Relaxed point defects in TiScSn2Pd2 (P-4m2)

Each is one defect in a periodic cell, named by the atoms that it adds and removes. Nearby atoms may have rearranged, and its site needn't be the most stable one. Unless it was free, the lattice is the bulk crystal's, which may come from another functional.

One Ti vacancy (Pd16Sc8Sn16Ti7), relaxed in LDA:
47
Lattice="0 8.7194 -6.1721 8.7194 0 -6.1721 0 -8.7194 -6.1721" pbc="T T T"
Sc 6.521 -2.145 -15.427
Sc 6.521 2.145 -15.427
Pd 6.556 -4.351 -13.853
Pd 6.556 4.351 -13.853
Pd 2.144 0 -13.818
Pd 6.498 0 -13.806
Sn 6.53 -2.189 -12.344
Ti 4.339 0 -12.3
Sn 6.53 2.189 -12.344
Pd 4.368 -2.164 -10.836
Pd 4.368 2.164 -10.836
Sn 4.36 -4.36 -9.258
Sc 6.574 -2.199 -9.262
Sc 2.199 -2.145 -9.255
Sc 2.199 2.145 -9.255
Sc 6.574 2.199 -9.262
Sn 4.36 4.36 -9.258
Sn 0 0 -9.19
Sn 4.401 0 -9.229
Pd 2.164 -4.351 -7.681
Pd 2.164 4.351 -7.681
Pd 2.221 0 -7.634
Pd 6.576 0 -7.646
Sn 2.203 -6.516 -6.172
Ti 0 -4.38 -6.216
Ti 4.36 -4.36 -6.172
Sn 2.189 -2.189 -6.172
Sn 6.516 -2.203 -6.172
Ti 0 0 -6.172
Sn 2.189 2.189 -6.172
Sn 6.516 2.203 -6.172
Ti 0 4.38 -6.216
Ti 4.36 4.36 -6.172
Sn 2.203 6.516 -6.172
Ti 4.38 0 -6.128
Pd 0 -6.576 -4.698
Pd 0 -2.221 -4.71
Pd 4.351 -2.164 -4.663
Pd 0 2.221 -4.71
Pd 4.351 2.164 -4.663
Pd 0 6.576 -4.698
Sn 0 0 -3.154
Sn 0 -4.401 -3.115
Sc 2.145 -2.199 -3.09
Sn 4.318 0 -3.057
Sc 2.145 2.199 -3.09
Sn 0 4.401 -3.115
